Relaxed structures from a DFT study of the midpoint of the slip by 1/6[11-2] on (111) in a random fcc Ag0.917Al0.083 alloy

They can include metastable forms and reference structures, such as a clean host or a free molecule. Learned potentials proposed many of the starting structures, and made any amorphous part.

The alloy (Ag66Al6), relaxed in r2SCAN with the slip held at 50% of its length:
72
Lattice="8.6738 -5.0078 0 0 10.0156 0 -0.7228 0.4173 14.2301" pbc="T T T"
Ag 2.165 -1.209 1.194
Ag 3.602 1.238 1.249
Ag 7.962 -1.232 1.324
Ag 5.057 3.758 1.292
Al 7.924 3.78 1.335
Ag 6.526 6.227 1.327
Ag 0.688 6.345 1.343
Ag 3.618 6.27 1.335
Ag 5.101 -1.254 1.373
Ag 0.699 1.255 1.384
Ag 6.541 1.307 1.399
Ag 2.145 3.791 1.357
Ag 6.537 4.525 3.648
Ag 0.697 9.522 3.64
Ag 5.084 -2.922 3.697
Ag 7.952 -2.917 3.718
Ag 3.606 -0.417 3.666
Ag 6.537 -0.358 3.747
Ag 2.158 2.091 3.691
Ag 5.028 2.082 3.687
Al 7.959 2.086 3.695
Ag 3.615 4.594 3.701
Ag 0.69 4.661 3.737
Ag 2.179 7.1 3.67
Ag 2.148 0.386 6.015
Ag 6.535 2.862 6.014
Ag 5.097 5.415 6.026
Ag 0.686 7.853 6.014
Ag 3.612 7.911 6.043
Ag 6.52 -2.06 6.072
Ag 5.054 0.405 6.081
Al 7.929 0.401 6.079
Ag 3.6 2.914 6.075
Ag 0.727 2.95 6.074
Ag 2.159 5.391 6.102
Ag 7.96 5.405 6.064
Ag 5.041 -1.26 8.441
Ag 7.977 -1.258 8.402
Ag 2.164 -1.248 8.383
Ag 6.532 1.249 8.407
Ag 0.736 1.274 8.409
Ag 3.604 1.272 8.421
Al 2.192 3.735 8.443
Ag 5.048 3.754 8.384
Ag 0.705 6.238 8.409
Ag 3.6 6.233 8.402
Ag 6.507 6.248 8.422
Ag 7.96 3.743 8.452
Ag 3.606 4.576 10.73
Ag 2.137 7.094 10.746
Ag 7.923 -2.93 10.801
Ag 0.718 -0.414 10.794
Ag 3.603 -0.399 10.8
Ag 6.516 -0.393 10.775
Ag 2.159 2.092 10.763
Ag 5.134 2.086 10.777
Al 7.946 2.085 10.775
Ag 0.72 4.596 10.752
Ag 6.526 4.559 10.791
Ag 5.041 7.096 10.775
Ag 6.49 -2.064 13.137
Al 2.188 0.432 13.053
Ag 7.962 0.427 13.103
Ag 3.607 2.912 13.088
Ag 2.18 5.416 13.141
Ag 5.05 5.444 13.099
Ag 0.723 7.907 13.062
Ag 7.988 -4.607 13.22
Ag 3.58 -2.037 13.15
Ag 5.028 0.443 13.185
Ag 0.737 2.888 13.16
Ag 6.533 2.939 13.192

The alloy (Ag66Al6), relaxed in r2SCAN with the slip held at 50% of its length:
72
Lattice="8.6738 -5.0078 0 0 10.0156 0 0 -0.8346 14.232" pbc="T T T"
Ag 7.246 -4.202 1.243
Ag 2.876 -1.619 1.184
Ag 1.446 0.818 1.228
Ag 4.325 0.847 1.223
Ag 0.008 3.345 1.248
Ag 5.787 3.357 1.222
Al 8.656 3.36 1.218
Ag 4.33 5.868 1.247
Ag 5.806 -1.669 1.274
Ag 7.261 0.88 1.306
Ag 2.877 3.365 1.281
Ag 1.408 5.911 1.312
Ag 7.265 3.288 3.611
Ag 1.414 8.29 3.592
Ag 4.322 -1.678 3.666
Ag 7.259 -1.604 3.72
Ag 0.012 0.836 3.679
Ag 2.88 0.844 3.676
Ag 5.765 0.827 3.679
Al 8.669 0.829 3.682
Ag 4.345 3.336 3.686
Ag 1.412 3.401 3.733
Ag 2.898 5.822 3.692
Ag 5.802 5.854 3.674
Ag 7.247 -3.313 6.043
Ag 2.87 -0.871 6.005
Ag 7.257 1.619 5.996
Ag 5.815 4.162 6.01
Ag 1.407 6.611 5.993
Ag 4.338 6.654 6.044
Ag 0.009 9.166 6.033
Ag 5.78 -0.848 6.068
Al 8.652 -0.843 6.061
Ag 1.449 1.687 6.06
Ag 4.321 1.659 6.064
Ag 2.882 4.134 6.102
Ag 5.77 -2.512 8.428
Ag 1.462 0.019 8.398
Ag 4.325 0.018 8.407
Ag 7.258 -0.002 8.392
Ag 0.027 2.504 8.375
Al 2.914 2.487 8.441
Ag 5.765 2.499 8.372
Ag 1.43 4.991 8.395
Ag 4.32 4.974 8.406
Ag 7.225 4.997 8.394
Ag 0.007 7.503 8.428
Ag 2.887 7.51 8.374
Ag 1.443 3.35 10.734
Ag 4.324 3.322 10.739
Ag 8.65 -4.174 10.758
Ag 4.324 -1.652 10.776
Ag 7.247 -1.641 10.758
Ag 2.89 0.835 10.762
Ag 5.848 0.834 10.761
Ag 7.243 3.311 10.763
Al 0.003 5.842 10.763
Ag 2.844 5.842 10.761
Ag 5.767 5.844 10.76
Ag 1.444 8.336 10.788
Ag 7.225 -3.327 13.122
Al 2.915 -0.817 13.077
Ag 5.766 -0.831 13.145
Ag 1.462 1.652 13.118
Ag 4.329 1.653 13.111
Ag 7.259 1.669 13.134
Ag 0.008 4.185 13.103
Ag 2.886 4.173 13.145
Ag 5.767 4.183 13.092
Ag 1.43 6.69 13.127
Ag 4.317 6.712 13.111
Ag 0.027 9.182 13.142

The alloy (Ag66Al6), relaxed in r2SCAN with the slip held at 50% of its length:
72
Lattice="8.6738 -5.0078 0 0 10.0156 0 0.7228 0.4173 14.2339" pbc="T T T"
Ag 5.805 -1.666 1.235
Ag 8.687 -1.654 1.227
Ag 1.451 0.812 1.217
Ag 4.322 0.848 1.22
Ag 5.782 3.35 1.205
Al 8.663 3.351 1.21
Ag 7.249 5.816 1.218
Ag 4.336 5.861 1.229
Ag 2.875 8.381 1.18
Ag 7.254 0.893 1.269
Ag 2.869 3.378 1.277
Ag 1.408 5.914 1.28
Ag 7.268 4.114 3.535
Ag 8.683 -3.334 3.596
Ag 4.327 -0.836 3.58
Ag 7.224 -0.805 3.589
Ag 2.87 1.68 3.603
Ag 5.779 1.668 3.622
Al 8.667 1.656 3.583
Ag 4.356 4.178 3.605
Ag 2.912 6.681 3.604
Ag 5.81 6.673 3.58
Ag 1.414 9.118 3.555
Ag 1.404 4.261 3.681
Ag 7.985 2.84 5.947
Ag 5.058 -2.113 6.012
Ag 7.964 -2.065 6.023
Ag 0.733 0.396 6.029
Ag 3.608 0.396 6.013
Ag 6.531 5.398 5.981
Ag 2.159 7.894 6.036
Ag 6.51 0.398 6.055
Ag 2.162 2.94 6.053
Ag 5.033 2.917 6.061
Al 0.705 5.423 6.058
Ag 3.578 5.393 6.067
Ag 7.947 -3.767 8.376
Ag 3.622 -1.251 8.383
Ag 6.492 -1.264 8.404
Ag 2.184 1.273 8.391
Ag 5.054 1.27 8.404
Ag 7.981 1.255 8.376
Al 3.63 3.739 8.43
Ag 0.744 3.756 8.362
Ag 6.491 3.752 8.352
Ag 2.154 6.238 8.388
Ag 5.043 6.222 8.379
Ag 0.725 8.754 8.418
Ag 6.488 -2.92 10.739
Ag 7.965 -0.388 10.744
Ag 0.697 2.089 10.743
Ag 6.574 2.091 10.749
Ag 2.169 4.595 10.723
Ag 5.047 4.574 10.722
Ag 7.964 4.568 10.748
Al 0.728 7.093 10.745
Ag 3.568 7.088 10.745
Ag 2.167 -0.428 10.773
Ag 5.049 -0.401 10.775
Ag 3.614 2.086 10.753
Ag 5.039 -2.059 13.099
Ag 7.952 -2.077 13.103
Ag 0.753 0.419 13.128
Al 3.638 0.441 13.077
Ag 6.485 0.423 13.132
Ag 2.186 2.902 13.112
Ag 5.049 2.905 13.104
Ag 7.981 2.924 13.113
Ag 0.732 5.436 13.075
Ag 3.609 5.423 13.132
Ag 6.489 5.434 13.075
Ag 2.153 7.944 13.108

The alloy (Ag66Al6), relaxed in r2SCAN with the slip held at 50% of its length:
72
Lattice="8.6738 -5.0078 0 0 10.0156 0 -0.7228 0.4173 14.2321" pbc="T T T"
Ag 5.813 -1.66 1.245
Ag 2.879 -1.633 1.165
Ag 1.449 0.813 1.199
Ag 4.319 0.84 1.204
Ag 7.258 0.89 1.241
Ag 0.01 3.354 1.213
Ag 5.783 3.353 1.194
Ag 7.249 5.814 1.222
Ag 4.337 5.866 1.218
Al -0.02 8.362 1.196
Ag 2.869 3.373 1.257
Ag 1.406 5.913 1.266
Ag 7.262 4.11 3.547
Ag 1.411 9.122 3.525
Ag 5.804 -3.342 3.576
Ag 4.335 -0.84 3.58
Ag 7.259 -0.772 3.611
Ag 0.014 1.671 3.585
Ag 2.866 1.67 3.586
Ag 5.773 1.664 3.57
Ag 4.331 4.182 3.59
Al -0.008 6.678 3.578
Ag 2.905 6.675 3.588
Ag 1.416 4.237 3.656
Ag 7.229 -2.487 5.914
Ag 2.87 -0.022 5.908
Ag 7.265 2.442 5.922
Ag 4.355 2.478 5.915
Al -0.011 4.993 5.944
Ag 5.812 4.984 5.916
Ag 1.407 7.456 5.877
Ag 5.789 -0.014 5.983
Ag 1.441 2.543 6.017
Ag 4.326 7.49 5.964
Ag 0 10.012 5.963
Ag 2.871 4.966 6.052
Ag 7.994 -1.254 8.301
Ag 3.601 1.273 8.35
Ag 5.014 3.764 8.345
Ag 0.724 6.221 8.31
Ag 2.17 8.748 8.332
Ag 5.053 -1.25 8.404
Ag 0.74 1.249 8.402
Ag 6.518 1.272 8.408
Al 2.181 3.735 8.442
Ag 7.954 3.734 8.404
Ag 3.607 6.248 8.415
Ag 6.511 6.254 8.353
Ag 7.928 -2.918 10.727
Ag 3.598 -0.402 10.745
Ag 6.523 -0.401 10.729
Ag 2.174 2.084 10.738
Ag 5.116 2.087 10.739
Al 7.966 2.086 10.722
Ag 0.719 4.604 10.685
Ag 3.602 4.576 10.729
Ag 6.52 4.568 10.727
Ag 2.11 7.094 10.729
Ag 5.05 7.099 10.743
Ag 0.724 9.585 10.764
Ag 7.961 0.429 13.05
Ag 7.98 -4.589 13.115
Ag 3.594 -2.052 13.086
Ag 6.506 -2.078 13.102
Al 2.19 0.431 13.055
Ag 5.038 0.418 13.116
Ag 0.739 2.904 13.089
Ag 3.602 2.903 13.096
Ag 6.538 2.925 13.091
Ag 2.162 5.426 13.116
Ag 5.047 5.437 13.07
Ag 0.709 7.945 13.098

The alloy (Ag66Al6), relaxed in r2SCAN with the slip held at 50% of its length:
72
Lattice="8.6738 -5.0078 0 0 10.0156 0 0 -0.8346 14.23" pbc="T T T"
Ag 7.242 -4.203 1.196
Ag 5.815 -1.655 1.24
Ag 2.886 -1.634 1.164
Ag 1.445 0.807 1.185
Ag 4.321 0.841 1.19
Ag 7.261 0.896 1.244
Ag 0.007 3.354 1.196
Ag 2.869 3.372 1.236
Ag 5.78 3.352 1.178
Al 8.656 3.357 1.184
Ag 1.409 5.914 1.249
Ag 4.338 5.859 1.207
Ag 1.416 -0.903 3.525
Ag 7.258 4.106 3.525
Ag 5.808 -3.339 3.564
Ag 4.338 -0.837 3.575
Ag 7.262 -0.763 3.608
Ag 0.006 1.672 3.553
Ag 2.867 1.665 3.568
Ag 5.759 1.669 3.571
Ag 1.413 4.244 3.618
Ag 4.331 4.173 3.577
Al 0.003 6.678 3.572
Ag 2.906 6.675 3.575
Ag 4.338 -2.529 5.936
Ag 7.24 -2.472 5.915
Ag 0.011 -0.002 5.914
Ag 2.875 -0.037 5.916
Ag 7.26 2.44 5.892
Ag 1.444 2.53 5.93
Ag 4.32 2.491 5.949
Ag 5.811 4.995 5.897
Ag 1.413 7.432 5.901
Ag 5.788 -0.012 5.974
Al 8.657 -0.007 5.968
Ag 2.871 4.973 6.003
Ag 0.011 3.34 8.241
Ag 5.782 3.331 8.249
Ag 7.225 -4.175 8.27
Ag 2.884 -1.681 8.28
Ag 5.756 -1.699 8.321
Ag 7.266 0.835 8.324
Ag 1.475 0.881 8.291
Ag 4.331 0.852 8.317
Al 2.919 3.307 8.283
Ag 1.419 5.815 8.345
Ag 4.309 5.784 8.308
Ag 0.016 8.382 8.275
Ag 1.461 3.361 10.639
Ag 8.658 -4.17 10.707
Ag 7.258 -1.628 10.709
Ag 5.83 0.835 10.736
Al 8.666 0.846 10.745
Ag 4.315 3.326 10.653
Ag 7.238 3.308 10.702
Ag 2.857 5.846 10.75
Ag 5.783 5.864 10.712
Ag 1.431 8.314 10.736
Ag 4.322 -1.658 10.751
Ag 2.883 0.794 10.762
Ag 0.017 4.183 13.031
Ag 5.762 4.178 13.033
Ag 7.225 -3.331 13.081
Al 2.912 -0.824 13.052
Ag 5.769 -0.831 13.112
Ag 1.455 1.654 13.078
Ag 4.327 1.656 13.076
Ag 7.259 1.676 13.087
Ag 2.887 4.167 13.096
Ag 1.432 6.7 13.097
Ag 4.324 6.707 13.088
Ag 0.023 9.186 13.084

The alloy (Ag66Al6), relaxed in r2SCAN with the slip held at 50% of its length:
72
Lattice="8.6738 -5.0078 0 0 10.0156 0 0.7228 0.4173 14.2326" pbc="T T T"
Al 8.637 3.35 1.144
Ag 5.816 -1.655 1.236
Ag 8.677 -1.643 1.184
Ag 1.444 0.81 1.178
Ag 4.319 0.847 1.179
Ag 7.261 0.896 1.207
Ag 5.791 3.345 1.152
Ag 2.87 3.374 1.225
Ag 7.247 5.816 1.192
Ag 1.405 5.906 1.22
Ag 4.343 5.855 1.201
Ag 2.89 8.383 1.17
Al 8.672 1.669 3.539
Ag 7.26 4.112 3.509
Ag 1.405 9.115 3.507
Ag 8.68 -3.334 3.554
Ag 4.337 -0.836 3.564
Ag 7.263 -0.765 3.596
Ag 2.87 1.667 3.557
Ag 5.765 1.67 3.55
Ag 1.412 4.238 3.603
Ag 4.337 4.17 3.56
Ag 2.905 6.671 3.556
Ag 5.808 6.678 3.562
Ag 7.243 -2.469 5.918
Ag 2.869 -0.035 5.899
Al 8.655 -0.012 5.933
Ag 7.258 2.446 5.871
Ag 1.447 2.528 5.933
Ag 4.319 2.489 5.938
Ag 5.814 4.995 5.888
Ag 8.681 5.003 5.922
Ag 1.411 7.438 5.87
Ag 4.34 7.488 5.927
Ag 5.781 -0.012 5.953
Ag 2.883 4.967 5.973
Ag 8.698 -1.67 8.247
Ag 5.759 3.331 8.242
Ag 5.766 -1.674 8.32
Ag 4.323 0.848 8.3
Ag 7.26 0.832 8.273
Ag 1.467 0.864 8.289
Al 2.916 3.31 8.316
Ag 8.677 3.33 8.275
Ag 1.436 5.826 8.267
Ag 4.32 5.807 8.283
Ag 7.225 5.843 8.264
Ag 2.894 8.342 8.268
Ag 8.65 -3.343 10.646
Ag 5.861 1.675 10.641
Al 8.68 1.672 10.596
Ag 1.467 4.16 10.582
Ag 4.331 4.172 10.619
Ag 7.225 4.161 10.607
Ag 5.758 6.692 10.64
Ag 1.403 9.14 10.628
Ag 4.319 -0.808 10.705
Ag 7.272 -0.798 10.653
Ag 2.905 1.652 10.687
Ag 2.832 6.68 10.653
Ag 7.976 2.902 13.006
Ag 0.712 5.441 12.968
Ag 6.499 5.42 13.037
Ag 5.057 -2.068 13.089
Ag 7.947 -2.089 13.083
Ag 0.765 0.417 13.074
Al 3.645 0.446 13.063
Ag 6.473 0.412 13.101
Ag 2.168 2.92 13.078
Ag 5.028 2.901 13.059
Ag 3.609 5.433 13.083
Ag 2.189 7.98 13.103

The alloy (Ag66Al6), relaxed in r2SCAN with the slip held at 50% of its length:
72
Lattice="8.6738 -5.0078 0 0 10.0156 0 -0.7228 0.4173 14.2326" pbc="T T T"
Ag 8.03 -1.257 1.327
Ag 5.073 -1.235 1.28
Ag 6.488 1.225 1.262
Ag 3.572 1.293 1.339
Ag 7.927 3.741 1.327
Ag 5 3.753 1.314
Ag 0.766 6.223 1.314
Ag 6.499 6.261 1.348
Ag 2.144 8.768 1.321
Ag 0.719 1.264 1.36
Al 2.175 3.753 1.371
Ag 3.635 6.273 1.386
Ag 7.934 2.091 3.647
Al 5.084 -2.893 3.651
Ag 7.927 -2.913 3.725
Ag 3.636 -0.447 3.678
Ag 6.492 -0.431 3.667
Ag 2.172 2.095 3.692
Ag 5.062 2.091 3.699
Ag 0.754 4.593 3.694
Ag 3.604 4.607 3.7
Ag 6.489 4.626 3.684
Ag 2.193 7.096 3.72
Ag 0.719 9.598 3.703
Ag 6.488 -2.072 6.03
Ag 2.176 0.423 6.045
Ag 7.949 0.429 6.014
Ag 6.508 2.945 6.04
Al 2.149 5.437 6.034
Ag 5.052 5.466 5.994
Ag 0.738 7.894 6.049
Ag 3.615 7.905 6.034
Ag 7.983 -4.578 6.079
Ag 5.037 0.453 6.069
Ag 0.753 2.98 6.097
Ag 3.579 2.995 6.097
Ag 6.506 -3.752 8.407
Ag 2.175 -1.256 8.413
Ag 5.039 -1.25 8.41
Ag 7.933 -1.252 8.417
Ag 6.506 1.253 8.403
Al 2.167 3.756 8.429
Ag 5.073 3.762 8.412
Ag 7.977 3.755 8.405
Ag 0.757 6.19 8.371
Ag 3.581 6.195 8.364
Ag 0.754 1.313 8.458
Ag 3.573 1.318 8.461
Ag 7.985 2.072 10.732
Ag 3.574 4.527 10.747
Ag 5.039 7.059 10.742
Ag 7.96 -2.928 10.816
Ag 0.741 -0.391 10.775
Ag 3.613 -0.393 10.789
Ag 6.487 -0.43 10.788
Al 2.131 2.075 10.823
Ag 5.058 2.05 10.797
Ag 0.756 4.529 10.76
Ag 6.512 4.578 10.766
Ag 2.172 7.068 10.784
Ag 3.613 -2.085 13.122
Ag 6.473 -2.066 13.141
Ag 2.211 0.418 13.126
Al 5.091 0.388 13.136
Ag 7.918 0.423 13.099
Ag 3.634 2.87 13.097
Ag 6.502 2.903 13.111
Ag 5.055 5.417 13.116
Ag 0.718 7.931 13.117
Ag 7.944 -4.585 13.163
Ag 0.748 2.94 13.194
Ag 2.158 5.409 13.232

The alloy (Ag66Al6), relaxed in r2SCAN with the slip held at 50% of its length:
72
Lattice="8.6738 -5.0078 0 0 10.0156 0 0 -0.8346 14.23" pbc="T T T"
Ag 5.774 -1.629 1.205
Ag 7.213 0.823 1.217
Ag 4.323 0.867 1.231
Ag 0.047 3.338 1.232
Al 2.884 3.327 1.223
Ag 5.749 3.335 1.218
Ag 7.206 -4.161 1.315
Ag 2.876 -1.672 1.261
Ag 1.455 0.865 1.265
Ag 1.475 5.802 1.258
Ag 4.352 5.82 1.329
Ag 0 8.324 1.255
Ag 8.647 0.864 3.646
Ag 1.483 3.338 3.644
Ag 4.31 3.366 3.623
Ag 4.366 -1.715 3.677
Ag 7.222 -1.686 3.651
Ag -0.001 0.842 3.718
Ag 2.907 0.799 3.692
Ag 5.775 0.846 3.687
Ag 7.2 3.397 3.659
Ag 2.902 5.841 3.727
Al 5.811 5.874 3.685
Ag 1.443 8.348 3.698
Ag 7.212 -3.326 6.019
Ag 7.229 1.694 6.031
Ag 0.005 4.186 5.994
Al 2.874 4.18 6
Ag 5.763 4.208 5.965
Ag 4.335 6.651 6.038
Ag 2.902 -0.833 6.053
Ag 5.766 -0.798 6.052
Ag 1.478 1.733 6.076
Ag 4.304 1.749 6.066
Ag 1.458 6.645 6.053
Ag 0.028 9.194 6.071
Ag 4.305 4.937 8.349
Ag 5.759 -2.499 8.4
Ag 8.65 -2.503 8.397
Ag 7.229 0.002 8.392
Ag 1.476 0.067 8.443
Ag 4.307 0.069 8.443
Al 2.894 2.503 8.395
Ag 5.798 2.506 8.393
Ag 1.479 4.936 8.359
Ag 7.222 5.008 8.391
Ag 0.026 7.513 8.403
Ag 2.897 7.509 8.415
Ag 1.479 3.277 10.724
Ag 4.3 3.267 10.719
Ag 0.032 5.828 10.727
Ag 5.76 5.809 10.731
Ag 8.671 -4.187 10.789
Ag 7.212 -1.676 10.778
Ag 4.336 -1.641 10.783
Al 2.874 0.816 10.784
Ag 5.777 0.799 10.803
Ag 7.229 3.322 10.76
Ag 2.898 5.827 10.772
Ag 1.46 8.377 10.771
Ag 7.218 -3.326 13.122
Ag 2.914 -0.839 13.113
Al 5.803 -0.846 13.145
Ag 8.661 -0.838 13.086
Ag 4.324 1.646 13.101
Ag 7.216 1.64 13.11
Ag 1.477 1.662 13.11
Ag 5.778 4.179 13.102
Ag 1.442 6.67 13.117
Ag 4.346 6.692 13.12
Ag 2.908 4.163 13.166
Ag 8.653 4.168 13.164

The alloy (Ag66Al6), relaxed in r2SCAN with the slip held at 50% of its length:
72
Lattice="8.6738 -5.0078 0 0 10.0156 0 0.7228 0.4173 14.2321" pbc="T T T"
Ag 5.788 -1.667 1.23
Ag 8.73 -1.67 1.229
Ag 4.338 0.848 1.203
Ag 7.212 0.82 1.223
Ag 1.46 0.857 1.24
Al 2.906 3.339 1.245
Ag 5.724 3.339 1.238
Ag 8.664 3.334 1.225
Ag 1.463 5.826 1.238
Ag 7.216 5.857 1.238
Ag 2.868 8.343 1.24
Ag 4.333 5.829 1.282
Al 5.795 6.698 3.525
Ag 8.628 -3.347 3.622
Ag 7.216 -0.856 3.618
Ag 4.354 -0.831 3.565
Ag 2.894 1.691 3.563
Ag 5.784 1.685 3.635
Ag 8.667 1.667 3.564
Ag 1.458 4.153 3.559
Ag 7.221 4.185 3.553
Ag 1.451 9.187 3.614
Ag 4.338 4.212 3.657
Ag 2.935 6.679 3.666
Ag 5.055 -2.125 5.95
Ag 6.485 5.467 5.915
Ag 3.614 0.421 6.004
Ag 7.94 2.943 6.003
Ag 2.205 2.984 6.045
Ag 0.73 5.439 5.984
Al 3.603 5.44 6.024
Ag 7.969 -2.061 6.052
Ag 0.753 0.441 6.051
Ag 6.484 0.439 6.059
Ag 5.021 2.977 6.09
Ag 2.169 7.912 6.054
Ag 5.03 6.196 8.311
Ag 7.945 -3.765 8.378
Ag 3.628 -1.254 8.382
Ag 6.48 -1.253 8.381
Ag 2.203 1.315 8.42
Ag 5.025 1.311 8.442
Ag 7.949 1.257 8.387
Ag 0.713 3.761 8.397
Al 3.606 3.755 8.389
Ag 6.52 3.758 8.379
Ag 2.199 6.197 8.356
Ag 0.744 8.767 8.391
Ag 6.483 -2.956 10.71
Ag 2.19 -0.389 10.745
Ag 2.199 4.535 10.726
Ag 5.021 4.52 10.701
Ag 7.951 4.567 10.75
Ag 0.753 7.085 10.722
Ag 5.063 -0.396 10.768
Ag 7.933 -0.422 10.763
Ag 0.724 2.072 10.773
Al 3.594 2.071 10.771
Ag 6.493 2.051 10.802
Ag 3.624 7.079 10.754
Ag 5.076 -2.07 13.11
Ag 7.939 -2.069 13.103
Ag 0.711 0.405 13.129
Ag 3.643 0.415 13.084
Al 6.527 0.404 13.144
Ag 2.201 2.918 13.109
Ag 5.046 2.905 13.101
Ag 7.931 2.887 13.113
Ag 0.702 5.424 13.084
Ag 3.624 5.414 13.15
Ag 6.499 5.425 13.083
Ag 2.169 7.921 13.097

The alloy (Ag66Al6), relaxed in r2SCAN with the slip held at 50% of its length:
72
Lattice="8.6738 -5.0078 0 0 10.0156 0 -0.7228 0.4173 14.2339" pbc="T T T"
Ag 7.216 -4.156 1.245
Ag 5.782 -1.668 1.214
Ag 4.335 0.845 1.194
Ag 7.217 0.818 1.192
Ag 1.459 0.857 1.219
Ag 0.068 3.334 1.218
Al 2.896 3.34 1.222
Ag 5.736 3.345 1.222
Ag 1.459 5.813 1.222
Ag 4.337 5.838 1.244
Ag -0.018 8.345 1.228
Ag 2.866 8.344 1.224
Al 5.798 -3.322 3.537
Ag 2.894 1.679 3.549
Ag 4.353 -0.856 3.576
Ag 7.222 -0.853 3.563
Ag 1.442 -0.823 3.591
Ag -0.014 1.673 3.615
Ag 5.79 1.668 3.584
Ag 1.476 4.17 3.591
Ag 4.322 4.195 3.579
Ag 7.211 4.211 3.588
Ag -0.013 6.689 3.563
Ag 2.912 6.677 3.605
Ag 7.201 -2.5 5.906
Ag 2.902 0.021 5.938
Ag 4.328 2.538 5.931
Ag 0.005 5.027 5.911
Al 2.874 5.01 5.909
Ag 5.747 5.04 5.9
Ag 1.458 7.491 5.944
Ag 4.331 7.493 5.914
Ag 0.025 0.027 5.986
Ag 5.777 0.021 5.954
Ag 7.226 2.53 5.955
Ag 1.48 2.585 6.02
Ag 7.948 -1.251 8.345
Ag 3.572 6.172 8.286
Ag 6.524 -3.761 8.362
Ag 2.178 -1.256 8.371
Ag 5.039 -1.263 8.364
Ag 0.762 1.311 8.432
Ag 3.582 1.315 8.412
Ag 6.496 1.253 8.387
Al 2.162 3.769 8.383
Ag 5.081 3.752 8.363
Ag 7.979 3.76 8.386
Ag 0.718 6.231 8.378
Ag 0.744 -0.391 10.748
Ag 3.619 -0.395 10.75
Ag 6.491 -0.431 10.747
Ag 7.973 2.083 10.732
Ag 0.749 4.533 10.698
Ag 3.576 4.519 10.687
Ag 6.504 4.572 10.738
Ag 2.182 7.079 10.74
Ag 5.038 7.055 10.69
Ag 7.95 -2.933 10.762
Al 2.158 2.075 10.757
Ag 5.044 2.052 10.787
Ag 3.631 -2.067 13.089
Ag 6.495 -2.07 13.096
Ag 2.199 0.416 13.073
Al 5.084 0.394 13.124
Ag 7.931 0.411 13.069
Ag 0.753 2.918 13.088
Ag 3.599 2.906 13.093
Ag 6.484 2.894 13.102
Ag 2.178 5.414 13.126
Ag 5.054 5.427 13.069
Ag 7.934 5.417 13.126
Ag 0.724 7.919 13.097

The alloy (Ag66Al6), relaxed in r2SCAN with the slip held at 50% of its length:
72
Lattice="8.6738 -5.0078 0 0 10.0156 0 0 -0.8346 14.232" pbc="T T T"
Ag 7.215 -4.156 1.228
Ag 2.867 -1.669 1.21
Ag 5.781 -1.669 1.206
Ag 4.336 0.845 1.18
Ag 7.216 0.817 1.191
Ag 1.461 0.862 1.204
Ag 0.065 3.339 1.207
Al 2.894 3.339 1.204
Ag 5.736 3.339 1.207
Ag 8.659 3.337 1.207
Ag 1.465 5.814 1.209
Ag 4.335 5.831 1.234
Al 5.805 -3.321 3.526
Ag 2.898 1.678 3.539
Ag 8.662 1.677 3.54
Ag 8.656 -3.334 3.595
Ag 4.354 -0.853 3.569
Ag 7.217 -0.852 3.56
Ag 1.443 -0.824 3.573
Ag 5.778 1.671 3.593
Ag 1.476 4.175 3.575
Ag 4.322 4.19 3.572
Ag 7.211 4.207 3.561
Ag 2.919 6.677 3.592
Ag 4.34 -2.522 5.907
Ag 7.212 -2.494 5.903
Ag 2.9 0.015 5.934
Ag 8.671 0.013 5.899
Ag 7.229 2.527 5.923
Al 2.87 5.016 5.907
Ag 5.773 5.047 5.865
Ag 1.465 7.486 5.924
Ag 0.033 0.012 5.958
Ag 5.762 0.036 5.962
Ag 1.475 2.555 5.971
Ag 4.298 2.57 5.974
Ag 1.476 5.777 8.248
Ag 4.303 5.78 8.234
Ag 7.236 -4.171 8.282
Ag 2.903 -1.67 8.288
Ag 5.771 -1.678 8.292
Ag 8.656 -1.662 8.288
Ag 7.214 0.843 8.301
Al 2.886 3.344 8.285
Ag 5.789 3.359 8.275
Ag 0.019 8.334 8.293
Ag 1.482 0.885 8.356
Ag 4.305 0.891 8.375
Ag 4.337 -1.652 10.739
Ag 7.217 -1.681 10.745
Ag 0.004 0.816 10.745
Al 2.873 0.814 10.749
Ag 1.479 3.293 10.661
Ag 4.299 3.27 10.655
Ag 7.221 3.313 10.72
Ag 0.024 5.842 10.693
Ag 2.899 5.836 10.72
Ag 5.768 5.816 10.687
Ag 1.464 8.375 10.724
Ag 5.768 0.784 10.783
Ag 7.221 -3.322 13.088
Al 5.806 -0.852 13.122
Ag 2.919 -0.835 13.058
Ag 8.658 -0.838 13.054
Ag 7.208 1.634 13.089
Ag 1.476 1.67 13.066
Ag 4.321 1.656 13.072
Ag 2.899 4.161 13.097
Ag 5.777 4.173 13.054
Ag 8.659 4.164 13.108
Ag 1.443 6.666 13.077
Ag 4.353 6.695 13.081
